Relaxed structures from a DFT study of a vacancy of W in free-standing monolayer 2H-WS2

They can include metastable forms and reference structures, such as a clean host or a free molecule. Learned potentials proposed many of the starting structures, and made any amorphous part.

A slab (S72W35, charge -1, net moment 1 μB), relaxed in HSE06:
107
Lattice="18.9535 0 0 -9.4768 16.4142 0 0 0 19" pbc="T T F"
S 6.305 1.819 7.941
S 9.477 1.823 7.942
S 12.649 1.82 7.941
S 0 1.964 7.934
S 4.732 4.546 7.943
S 14.222 4.546 7.943
S -1.585 4.625 7.939
S 1.586 4.625 7.94
S 7.895 4.553 7.942
S 11.059 4.554 7.942
S -3.163 7.312 7.938
S 0 7.328 7.934
S 3.163 7.313 7.938
S 6.319 7.289 7.942
S 9.477 7.289 7.941
S 12.635 7.289 7.941
S -4.732 10.025 7.937
S -1.577 10.038 7.937
S 1.578 10.038 7.937
S 4.733 10.025 7.937
S 7.899 10.027 7.941
S 11.056 10.027 7.941
S -6.292 12.741 7.942
S 6.293 12.742 7.942
S -3.144 12.756 7.935
S 0 12.764 7.937
S 3.145 12.756 7.935
S -4.697 15.479 7.938
S -1.57 15.497 7.939
S 1.571 15.497 7.939
S 4.698 15.479 7.937
S 7.835 15.465 7.95
S 3.098 1.796 7.972
S 15.857 1.795 7.971
S 9.477 12.784 7.951
S -7.836 15.467 7.952
W 4.717 2.718 9.499
W 7.891 2.73 9.499
W 11.063 2.73 9.499
W 14.238 2.718 9.499
W -1.528 2.813 9.499
W 1.53 2.812 9.5
W -3.169 5.497 9.499
W 0 5.523 9.499
W 3.169 5.498 9.499
W 6.313 5.464 9.499
W 9.477 5.465 9.499
W 12.641 5.464 9.499
W -4.739 8.209 9.499
W -1.58 8.224 9.499
W 1.581 8.224 9.499
W 4.74 8.209 9.499
W 7.898 8.202 9.498
W 11.056 8.202 9.498
W -6.306 10.924 9.498
W -3.153 10.939 9.498
W 0 10.946 9.499
W 3.154 10.94 9.498
W 6.307 10.924 9.498
W 9.477 10.946 9.498
W -7.865 13.672 9.498
W -4.71 13.66 9.498
W -1.572 13.672 9.498
W 1.573 13.672 9.498
W 4.711 13.661 9.498
W 7.866 13.672 9.497
W -6.311 16.32 9.498
W 6.312 16.32 9.498
W -3.141 16.41 9.499
W 0 16.41 9.499
W 3.142 16.41 9.498
S 3.098 1.795 11.026
S 15.857 1.794 11.025
S 9.477 12.784 11.044
S -7.837 15.467 11.043
S 7.837 15.467 11.043
S 6.305 1.819 11.056
S 9.477 1.823 11.055
S 12.649 1.819 11.056
S 0.001 1.966 11.066
S 4.732 4.546 11.054
S 14.222 4.546 11.054
S -1.585 4.625 11.059
S 1.586 4.625 11.059
S 7.895 4.554 11.055
S 11.059 4.554 11.055
S -3.163 7.313 11.059
S 0 7.329 11.064
S 3.163 7.313 11.06
S 6.319 7.289 11.056
S 9.477 7.289 11.056
S 12.635 7.289 11.055
S -4.732 10.025 11.06
S -1.577 10.038 11.06
S 1.578 10.038 11.06
S 4.733 10.025 11.06
S 7.899 10.027 11.055
S 11.056 10.027 11.055
S -6.292 12.742 11.054
S 6.293 12.742 11.053
S -3.144 12.756 11.062
S 0.001 12.764 11.06
S 3.145 12.756 11.062
S -4.698 15.479 11.059
S -1.57 15.497 11.058
S 1.571 15.497 11.058
S 4.699 15.479 11.059

A slab (S72W35, charge -2), relaxed in r2SCAN+rVV10:
107
Lattice="19.0199 0 0 -9.5099 16.4717 0 0 0 19" pbc="T T F"
S 3.148 1.821 7.949
S 6.341 1.826 7.94
S 9.517 1.828 7.941
S 12.705 1.823 7.941
S -0.009 1.946 7.935
S -1.584 4.649 7.927
S 1.594 4.611 7.946
S 4.757 4.569 7.943
S 7.931 4.572 7.941
S 11.106 4.569 7.942
S 14.283 4.557 7.941
S -3.171 7.341 7.938
S 3.174 7.331 7.935
S 6.345 7.318 7.941
S 9.516 7.318 7.941
S 12.685 7.316 7.941
S 0.004 7.351 7.932
S -4.75 10.068 7.937
S -1.586 10.075 7.935
S 1.58 10.069 7.936
S 4.748 10.058 7.936
S 7.932 10.068 7.943
S 11.099 10.068 7.941
S -6.327 12.801 7.944
S -3.166 12.809 7.936
S -0.008 12.808 7.935
S 3.146 12.793 7.932
S 6.314 12.786 7.948
S 1.567 15.548 7.938
S 4.692 15.519 7.928
S 7.822 15.507 7.938
S -4.739 15.55 7.944
S -1.585 15.552 7.937
S 15.938 1.779 7.984
S 9.507 12.835 7.95
S -7.928 15.558 7.989
W 4.751 2.733 9.503
W 7.928 2.742 9.502
W 11.111 2.737 9.501
W 14.303 2.723 9.5
W -1.482 2.837 9.498
W 1.592 2.772 9.501
W -3.173 5.517 9.5
W -0.002 5.538 9.5
W 3.18 5.513 9.501
W 6.344 5.487 9.502
W 9.518 5.486 9.502
W 12.695 5.481 9.501
W -4.753 8.244 9.502
W 1.587 8.249 9.501
W 4.755 8.236 9.502
W 7.93 8.234 9.502
W 11.1 8.235 9.502
W -1.582 8.254 9.501
W -6.329 10.971 9.503
W -3.166 10.984 9.502
W -0.004 10.983 9.502
W 3.16 10.973 9.501
W 6.326 10.962 9.502
W 9.519 10.991 9.503
W -4.74 13.718 9.504
W -1.586 13.722 9.502
W 1.571 13.715 9.501
W 4.713 13.704 9.501
W 7.906 13.707 9.503
W -7.9 13.757 9.507
W 6.312 16.337 9.499
W -6.354 16.434 9.507
W -3.156 16.468 9.503
W -0.006 16.466 9.502
W 3.146 16.461 9.501
S 15.94 1.779 11.013
S -7.915 15.551 11.038
S 3.147 1.823 11.057
S 6.341 1.827 11.065
S 9.518 1.828 11.062
S 12.706 1.823 11.06
S -0.009 1.94 11.059
S -1.584 4.647 11.072
S 1.593 4.611 11.055
S 4.757 4.57 11.062
S 7.931 4.572 11.063
S 11.107 4.569 11.061
S 14.284 4.556 11.06
S -3.171 7.34 11.065
S 3.173 7.331 11.068
S 6.345 7.318 11.063
S 9.516 7.317 11.063
S 12.686 7.315 11.062
S 0.004 7.35 11.07
S -4.749 10.067 11.068
S -1.585 10.074 11.068
S 1.58 10.069 11.067
S 4.747 10.058 11.068
S 7.93 10.067 11.062
S 11.099 10.066 11.065
S -6.324 12.798 11.066
S -3.164 12.808 11.069
S -0.007 12.808 11.068
S 3.146 12.793 11.07
S 6.313 12.786 11.056
S 9.505 12.834 11.058
S -4.736 15.55 11.065
S 1.568 15.548 11.065
S 4.693 15.52 11.073
S 7.823 15.508 11.062
S -1.583 15.551 11.068

A slab (S72W35, charge -2, net moment 2 μB), relaxed in r2SCAN+rVV10:
107
Lattice="19.0199 0 0 -9.5099 16.4717 0 0 0 19" pbc="T T F"
S 6.331 1.829 7.941
S 9.51 1.831 7.94
S 12.691 1.829 7.939
S -1.587 4.621 7.939
S 1.59 4.621 7.941
S 4.749 4.567 7.942
S 7.923 4.574 7.941
S 11.097 4.574 7.94
S 14.273 4.567 7.94
S -3.169 7.333 7.935
S 0.001 7.343 7.933
S 3.171 7.332 7.936
S 6.341 7.319 7.941
S 9.511 7.322 7.94
S 12.68 7.32 7.939
S -4.744 10.059 7.934
S -1.58 10.068 7.934
S 1.582 10.068 7.934
S 4.745 10.058 7.935
S 7.929 10.074 7.939
S 11.093 10.074 7.939
S -6.3 12.784 7.937
S -3.149 12.8 7.932
S 0 12.806 7.933
S 3.15 12.799 7.93
S 6.301 12.783 7.934
S -7.846 15.512 7.946
S -4.712 15.537 7.938
S 4.712 15.537 7.935
S 7.849 15.511 7.943
S -1.574 15.551 7.935
S 1.574 15.551 7.934
S 3.126 1.805 7.966
S 15.898 1.805 7.963
S 0.002 1.909 7.961
S 9.511 12.861 7.959
W 4.738 2.735 9.503
W 7.922 2.743 9.501
W 11.101 2.743 9.5
W 14.284 2.734 9.5
W -1.537 2.796 9.504
W 1.541 2.796 9.507
W -3.176 5.513 9.501
W 0.001 5.53 9.503
W 3.177 5.513 9.503
W 6.337 5.488 9.502
W 9.511 5.49 9.501
W 12.685 5.487 9.5
W -4.751 8.237 9.5
W -1.583 8.247 9.5
W 1.585 8.247 9.501
W 4.753 8.237 9.501
W 7.926 8.241 9.5
W 11.096 8.24 9.5
W -6.323 10.964 9.5
W -3.159 10.976 9.5
W 0.001 10.981 9.5
W 3.16 10.976 9.499
W 6.324 10.964 9.499
W 9.511 11.001 9.499
W -7.858 13.741 9.498
W -4.72 13.707 9.5
W -1.575 13.72 9.5
W 1.576 13.719 9.499
W 4.722 13.706 9.498
W 7.859 13.74 9.496
W -6.319 16.407 9.502
W 6.321 16.405 9.498
W -3.146 16.466 9.501
W 0.001 16.468 9.5
W 3.148 16.466 9.499
S 3.128 1.804 11.043
S 15.895 1.802 11.038
S 9.51 12.863 11.036
S -7.851 15.515 11.049
S 7.854 15.515 11.045
S 6.332 1.828 11.062
S 9.512 1.83 11.061
S 12.691 1.828 11.06
S 0 1.923 11.062
S -1.589 4.624 11.066
S 1.59 4.624 11.068
S 4.75 4.568 11.063
S 7.925 4.574 11.062
S 11.098 4.574 11.06
S 14.272 4.567 11.061
S -3.17 7.334 11.065
S 0.001 7.345 11.07
S 3.172 7.334 11.067
S 6.342 7.321 11.062
S 9.511 7.323 11.061
S 12.68 7.32 11.061
S -4.744 10.059 11.065
S -1.58 10.069 11.066
S 1.582 10.069 11.066
S 4.746 10.06 11.065
S 7.929 10.076 11.06
S 11.092 10.075 11.06
S -6.302 12.785 11.063
S -3.149 12.799 11.068
S 0.001 12.807 11.065
S 3.151 12.8 11.067
S 6.303 12.785 11.061
S -4.711 15.536 11.064
S 4.714 15.536 11.061
S -1.572 15.551 11.065
S 1.575 15.55 11.064

A slab (S72W35, charge -2), relaxed in r2SCAN+rVV10:
107
Lattice="19.0199 0 0 -9.5099 16.4717 0 0 0 19" pbc="T T F"
S 6.36 1.832 7.944
S 9.531 1.825 7.939
S 12.721 1.815 7.94
S 3.196 1.885 7.918
S 14.298 4.547 7.94
S -1.57 4.636 7.932
S 1.611 4.644 7.936
S 4.774 4.597 7.938
S 7.944 4.571 7.938
S 11.121 4.56 7.941
S -3.169 7.338 7.937
S 3.171 7.346 7.931
S 6.345 7.317 7.939
S 9.523 7.306 7.938
S 12.695 7.304 7.939
S -0.001 7.358 7.932
S 7.916 10.038 7.937
S 11.103 10.047 7.943
S -4.761 10.072 7.934
S -1.6 10.084 7.934
S 1.566 10.076 7.935
S 4.733 10.052 7.93
S -6.364 12.821 7.92
S -3.2 12.828 7.947
S -0.023 12.815 7.934
S 3.137 12.793 7.931
S 6.293 12.754 7.934
S 9.476 12.761 7.917
S 1.57 15.547 7.937
S 4.71 15.513 7.931
S -4.775 15.573 7.92
S -1.593 15.558 7.934
S 15.955 1.77 7.98
S 0.046 1.956 7.956
S 7.839 15.453 7.953
S -8.285 15.764 8.475
W 3.249 0.1 9.5
W 7.948 2.743 9.5
W 11.126 2.729 9.5
W 14.321 2.713 9.5
W -1.471 2.82 9.5
W 1.655 2.822 9.501
W 4.774 2.768 9.5
W -3.162 5.511 9.5
W 0.011 5.545 9.5
W 3.188 5.537 9.5
W 6.358 5.493 9.5
W 9.53 5.478 9.5
W 12.709 5.471 9.5
W -4.753 8.243 9.5
W 4.751 8.238 9.5
W 7.932 8.218 9.5
W 11.108 8.216 9.5
W -1.587 8.26 9.5
W 1.583 8.257 9.5
W 6.308 10.942 9.499
W -6.334 10.988 9.5
W -3.185 10.989 9.5
W -0.019 10.992 9.5
W 3.15 10.972 9.5
W 9.5 10.952 9.5
W 7.893 13.627 9.499
W 11.048 13.608 9.5
W -1.599 13.735 9.5
W 1.563 13.716 9.499
W 4.713 13.689 9.499
W -4.798 13.751 9.5
W 6.332 16.335 9.499
W -3.173 16.463 9.5
W -0.006 16.466 9.5
W 3.156 16.454 9.499
S -8.285 15.764 10.526
S 15.955 1.769 11.019
S 0.046 1.956 11.046
S 7.84 15.454 11.044
S 6.36 1.832 11.057
S 9.532 1.825 11.061
S 12.721 1.815 11.059
S 3.197 1.884 11.083
S 14.298 4.547 11.059
S -1.57 4.636 11.068
S 1.611 4.645 11.066
S 4.774 4.597 11.063
S 7.945 4.571 11.062
S 11.121 4.56 11.059
S -3.169 7.338 11.063
S 3.171 7.347 11.069
S 6.345 7.317 11.062
S 9.523 7.306 11.062
S 12.695 7.304 11.061
S -0.001 7.359 11.069
S 7.916 10.038 11.062
S 11.103 10.047 11.056
S -4.761 10.072 11.066
S -1.6 10.084 11.066
S 1.567 10.077 11.065
S 4.733 10.052 11.069
S -6.364 12.821 11.08
S -3.2 12.828 11.052
S -0.023 12.815 11.065
S 3.137 12.793 11.068
S 6.293 12.754 11.064
S 9.476 12.761 11.082
S 1.571 15.547 11.062
S 4.71 15.513 11.067
S -4.775 15.572 11.081
S -1.593 15.558 11.066

A slab (S72W35, charge -2, net moment 2 μB), relaxed in HSE06:
107
Lattice="18.9535 0 0 -9.4768 16.4142 0 0 0 19" pbc="T T F"
S 6.309 1.823 7.943
S 9.478 1.825 7.943
S 12.646 1.822 7.945
S -1.584 4.612 7.942
S 1.584 4.612 7.941
S 4.733 4.553 7.943
S 7.896 4.558 7.943
S 11.059 4.558 7.944
S 14.222 4.552 7.945
S -3.16 7.309 7.94
S 0 7.321 7.936
S 3.16 7.309 7.939
S 6.319 7.294 7.943
S 9.477 7.296 7.943
S 12.635 7.294 7.944
S -4.727 10.023 7.939
S -1.575 10.034 7.938
S 1.575 10.034 7.938
S 4.727 10.023 7.938
S 7.9 10.038 7.943
S 11.053 10.038 7.943
S -6.275 12.737 7.939
S 6.274 12.735 7.939
S -3.137 12.754 7.935
S 0 12.762 7.938
S 3.136 12.754 7.936
S 7.807 15.449 7.949
S -7.809 15.451 7.948
S -4.691 15.48 7.939
S -1.567 15.497 7.938
S 1.568 15.496 7.939
S 4.69 15.48 7.941
S 3.113 1.798 7.967
S 15.842 1.797 7.97
S 0 1.921 7.96
S 9.477 12.817 7.965
W 4.722 2.726 9.499
W 7.894 2.734 9.499
W 11.061 2.734 9.5
W 14.233 2.725 9.501
W -1.533 2.796 9.503
W 1.536 2.796 9.503
W -3.166 5.496 9.501
W 0 5.515 9.501
W 3.167 5.496 9.5
W 6.315 5.468 9.499
W 9.477 5.471 9.499
W 12.64 5.468 9.5
W -4.736 8.209 9.5
W -1.579 8.22 9.5
W 1.578 8.22 9.5
W 4.736 8.208 9.499
W 7.898 8.211 9.499
W 11.056 8.211 9.499
W -6.301 10.925 9.499
W -3.148 10.938 9.5
W 0 10.943 9.5
W 3.147 10.937 9.5
W 6.301 10.923 9.499
W 9.477 10.961 9.498
W -7.825 13.688 9.496
W -4.701 13.657 9.499
W -1.569 13.672 9.5
W 1.569 13.671 9.5
W 4.7 13.656 9.5
W 7.824 13.685 9.498
W -6.289 16.347 9.499
W 6.29 16.343 9.5
W -3.135 16.409 9.499
W 0 16.411 9.5
W 3.134 16.408 9.5
S 3.116 1.797 11.032
S 15.841 1.796 11.033
S 9.478 12.818 11.03
S -7.812 15.454 11.043
S 7.812 15.451 11.044
S 6.309 1.823 11.055
S 9.477 1.825 11.056
S 12.645 1.822 11.056
S 0.001 1.931 11.054
S -1.584 4.614 11.062
S 1.586 4.614 11.061
S 4.733 4.553 11.055
S 7.896 4.558 11.055
S 11.058 4.558 11.056
S 14.221 4.552 11.057
S -3.16 7.309 11.061
S 0 7.322 11.065
S 3.16 7.309 11.061
S 6.319 7.294 11.055
S 9.477 7.297 11.055
S 12.634 7.295 11.056
S -4.728 10.024 11.061
S -1.575 10.034 11.062
S 1.575 10.034 11.062
S 4.728 10.023 11.06
S 7.901 10.039 11.055
S 11.053 10.039 11.055
S -6.276 12.738 11.058
S 6.275 12.735 11.059
S -3.138 12.754 11.064
S -0.001 12.762 11.062
S 3.137 12.753 11.064
S -4.692 15.481 11.058
S -1.568 15.497 11.06
S 1.567 15.496 11.061
S 4.691 15.479 11.06

A slab (S72W35, charge -2), relaxed in HSE06:
107
Lattice="18.9535 0 0 -9.4768 16.4142 0 0 0 19" pbc="T T F"
S 6.319 1.82 7.942
S 9.484 1.822 7.944
S 12.661 1.817 7.945
S -0.012 1.95 7.941
S 14.233 4.541 7.945
S -1.579 4.637 7.932
S 4.74 4.553 7.946
S 7.903 4.556 7.944
S 11.067 4.553 7.945
S -3.161 7.316 7.941
S 0.004 7.327 7.936
S 3.162 7.306 7.939
S 6.322 7.292 7.944
S 9.482 7.291 7.943
S 12.641 7.289 7.944
S -4.734 10.032 7.939
S -1.581 10.04 7.938
S 1.574 10.034 7.939
S 4.731 10.022 7.939
S 7.903 10.031 7.945
S 11.06 10.03 7.942
S 3.134 12.748 7.936
S -6.303 12.754 7.944
S -3.155 12.764 7.938
S -0.008 12.763 7.938
S 9.472 12.787 7.95
S -4.72 15.495 7.943
S -1.579 15.497 7.939
S 1.561 15.493 7.941
S 4.672 15.463 7.932
S 7.785 15.45 7.941
S 3.136 1.817 7.951
S 15.884 1.772 7.992
S 1.588 4.597 7.951
S 6.291 12.74 7.95
S -7.893 15.499 7.988
W 4.735 2.723 9.5
W 7.901 2.733 9.5
W 11.071 2.728 9.5
W 14.251 2.714 9.5
W -1.48 2.835 9.5
W 1.589 2.767 9.501
W -3.163 5.499 9.5
W -0.002 5.522 9.5
W 3.169 5.494 9.5
W 6.322 5.468 9.5
W 9.484 5.467 9.5
W 12.65 5.462 9.5
W -4.737 8.215 9.5
W -1.578 8.226 9.5
W 1.582 8.221 9.5
W 4.739 8.207 9.5
W 7.902 8.204 9.5
W 11.06 8.204 9.5
W -6.308 10.932 9.5
W -3.156 10.946 9.5
W -0.004 10.945 9.5
W 3.149 10.934 9.5
W 6.303 10.923 9.5
W 9.486 10.95 9.5
W -7.872 13.705 9.501
W -4.723 13.669 9.5
W -1.58 13.674 9.5
W 1.564 13.667 9.5
W 4.694 13.655 9.5
W 7.879 13.653 9.5
W 6.283 16.278 9.5
W -6.329 16.375 9.501
W -3.145 16.411 9.5
W -0.006 16.409 9.5
W 3.133 16.404 9.5
S 3.136 1.817 11.05
S 15.884 1.772 11.008
S 1.588 4.598 11.05
S 6.291 12.741 11.049
S -7.888 15.497 11.018
S 6.319 1.82 11.058
S 9.484 1.822 11.056
S 12.661 1.817 11.055
S -0.011 1.95 11.059
S 14.233 4.541 11.055
S -1.579 4.637 11.068
S 4.74 4.554 11.055
S 7.903 4.556 11.057
S 11.067 4.553 11.055
S -3.161 7.316 11.059
S 0.003 7.327 11.065
S 3.162 7.306 11.062
S 6.323 7.292 11.056
S 9.482 7.291 11.057
S 12.641 7.289 11.056
S -4.734 10.032 11.061
S -1.581 10.04 11.062
S 1.574 10.034 11.061
S 4.731 10.022 11.062
S 7.903 10.031 11.054
S 11.06 10.03 11.058
S 3.134 12.748 11.064
S -6.303 12.753 11.057
S -3.154 12.764 11.062
S -0.008 12.763 11.062
S 9.472 12.786 11.051
S -4.719 15.495 11.057
S -1.578 15.497 11.061
S 1.561 15.493 11.059
S 4.673 15.463 11.068
S 7.787 15.451 11.056

A slab (S72W35, charge -2), relaxed in HSE06:
107
Lattice="18.9535 0 0 -9.4768 16.4142 0 0 0 19" pbc="T T F"
S 6.316 1.825 7.944
S 9.478 1.827 7.944
S 12.639 1.825 7.945
S -1.582 4.586 7.944
S 1.583 4.586 7.943
S 4.737 4.559 7.942
S 7.898 4.564 7.943
S 11.057 4.564 7.944
S 14.218 4.559 7.944
S -3.156 7.3 7.94
S 0 7.305 7.937
S 3.157 7.3 7.939
S 6.321 7.301 7.943
S 9.478 7.305 7.945
S 12.634 7.3 7.944
S -4.722 10.019 7.941
S -1.573 10.026 7.938
S 1.574 10.026 7.938
S 4.724 10.02 7.94
S 7.904 10.052 7.945
S 11.05 10.052 7.945
S -6.258 12.732 7.935
S 6.259 12.732 7.936
S -3.131 12.752 7.936
S 0.001 12.758 7.939
S 3.132 12.753 7.936
S -7.799 15.443 7.95
S 7.799 15.443 7.949
S -4.692 15.486 7.943
S -1.565 15.497 7.938
S 1.567 15.497 7.939
S 4.692 15.486 7.944
S 3.135 1.808 7.956
S 15.82 1.809 7.958
S 0 1.867 7.965
S 9.477 12.857 7.984
W 4.729 2.734 9.499
W 7.897 2.739 9.5
W 11.058 2.739 9.501
W 14.225 2.734 9.501
W -1.544 2.758 9.5
W 1.545 2.758 9.499
W -3.163 5.487 9.501
W 0.001 5.495 9.5
W 3.164 5.486 9.499
W 6.318 5.475 9.499
W 9.477 5.478 9.5
W 12.637 5.475 9.501
W -4.732 8.205 9.5
W -1.576 8.21 9.5
W 1.577 8.21 9.5
W 4.733 8.205 9.499
W 7.899 8.221 9.5
W 11.056 8.221 9.5
W -6.297 10.925 9.5
W -3.143 10.935 9.5
W 0.001 10.937 9.5
W 3.144 10.935 9.5
W 6.298 10.925 9.5
W 9.477 10.98 9.5
W -7.78 13.711 9.5
W -4.695 13.654 9.5
W -1.566 13.672 9.5
W 1.567 13.672 9.501
W 4.696 13.654 9.501
W 7.781 13.711 9.5
W -6.277 16.385 9.5
W -3.131 16.41 9.5
W 0 16.412 9.5
W 3.132 16.41 9.501
W 6.278 16.385 9.501
S 3.135 1.809 11.043
S 15.82 1.808 11.044
S 0.001 1.865 11.034
S 9.478 12.857 11.016
S 6.315 1.825 11.055
S 9.477 1.828 11.056
S 12.639 1.825 11.057
S -1.582 4.586 11.057
S 1.583 4.585 11.056
S 4.737 4.559 11.056
S 7.898 4.564 11.056
S 11.056 4.564 11.057
S 14.218 4.559 11.058
S -3.156 7.3 11.061
S 0.001 7.305 11.063
S 3.158 7.3 11.06
S 6.321 7.3 11.055
S 9.477 7.306 11.055
S 12.634 7.301 11.056
S -4.723 10.02 11.06
S -1.573 10.026 11.062
S 1.574 10.026 11.062
S 4.724 10.019 11.059
S 7.904 10.052 11.055
S 11.05 10.052 11.055
S -6.257 12.732 11.065
S 6.259 12.732 11.065
S -3.131 12.753 11.064
S 0 12.758 11.062
S 3.132 12.752 11.065
S -7.798 15.443 11.051
S 7.799 15.442 11.052
S -4.692 15.486 11.056
S -1.566 15.497 11.061
S 1.566 15.497 11.062
S 4.692 15.486 11.057

A slab (S72W35, charge +1, net moment 1 μB), relaxed in rev-vdW-DF2:
107
Lattice="19.0394 0 0 -9.5197 16.4886 0 0 0 19" pbc="T T F"
S 3.163 1.829 7.935
S 6.353 1.837 7.923
S 9.527 1.835 7.923
S 12.704 1.83 7.923
S 15.907 1.804 7.94
S -1.581 4.605 7.923
S 1.598 4.622 7.918
S 4.769 4.583 7.923
S 7.941 4.582 7.923
S 11.114 4.579 7.924
S 14.288 4.571 7.924
S -3.175 7.334 7.922
S -0.001 7.341 7.919
S 3.176 7.338 7.921
S 6.353 7.329 7.922
S 9.525 7.329 7.923
S 12.694 7.326 7.923
S -4.759 10.075 7.923
S -1.59 10.078 7.922
S 1.579 10.076 7.921
S 4.748 10.066 7.92
S 7.936 10.077 7.923
S 11.104 10.08 7.924
S -6.331 12.82 7.922
S -3.169 12.822 7.921
S -0.007 12.822 7.922
S 3.152 12.813 7.917
S 6.308 12.791 7.923
S 9.513 12.857 7.94
S 7.862 15.517 7.922
S -4.735 15.564 7.919
S -1.583 15.573 7.922
S 1.574 15.568 7.921
S 4.72 15.553 7.925
S 0.031 1.861 7.961
S -7.942 15.597 7.991
W 6.359 0.007 9.5
W 9.519 0.002 9.5
W 12.673 -0.001 9.499
W 4.76 2.749 9.5
W 11.115 2.747 9.5
W 14.303 2.734 9.499
W -1.54 2.772 9.498
W 1.579 2.801 9.499
W 7.941 2.75 9.5
W -3.176 5.503 9.499
W 0.005 5.518 9.499
W 3.19 5.511 9.499
W 6.354 5.499 9.499
W 9.527 5.497 9.499
W 12.701 5.493 9.5
W -4.761 8.244 9.5
W -1.588 8.249 9.5
W 1.585 8.249 9.499
W 4.762 8.242 9.499
W 7.938 8.246 9.499
W 11.109 8.246 9.5
W -3.175 10.992 9.5
W -0.006 10.992 9.5
W 3.162 10.987 9.499
W 6.335 10.968 9.499
W 9.518 11.008 9.5
W 12.693 10.987 9.5
W -4.749 13.738 9.501
W -1.588 13.74 9.5
W 1.576 13.736 9.5
W 4.729 13.72 9.499
W 7.871 13.744 9.5
W -7.9 13.754 9.501
W 6.338 16.425 9.497
W -6.316 16.464 9.501
S 0.031 1.858 11.035
S -7.935 15.594 11.017
S 3.163 1.83 11.065
S 6.353 1.838 11.076
S 9.527 1.836 11.077
S 12.704 1.83 11.075
S 15.908 1.803 11.055
S -1.581 4.603 11.075
S 1.598 4.622 11.081
S 4.769 4.584 11.076
S 7.941 4.583 11.076
S 11.114 4.579 11.076
S 14.288 4.571 11.075
S -3.174 7.333 11.078
S -0.001 7.341 11.08
S 3.177 7.337 11.078
S 6.353 7.329 11.076
S 9.525 7.329 11.076
S 12.694 7.325 11.077
S -4.759 10.074 11.078
S -1.59 10.078 11.078
S 1.579 10.076 11.078
S 4.749 10.066 11.078
S 7.936 10.077 11.076
S 11.103 10.08 11.076
S -6.33 12.819 11.08
S -3.169 12.822 11.08
S -0.007 12.822 11.078
S 3.153 12.813 11.081
S 6.307 12.79 11.075
S 9.512 12.857 11.061
S 7.866 15.517 11.072
S -4.734 15.564 11.083
S -1.582 15.573 11.078
S 1.575 15.568 11.078
S 4.722 15.554 11.072
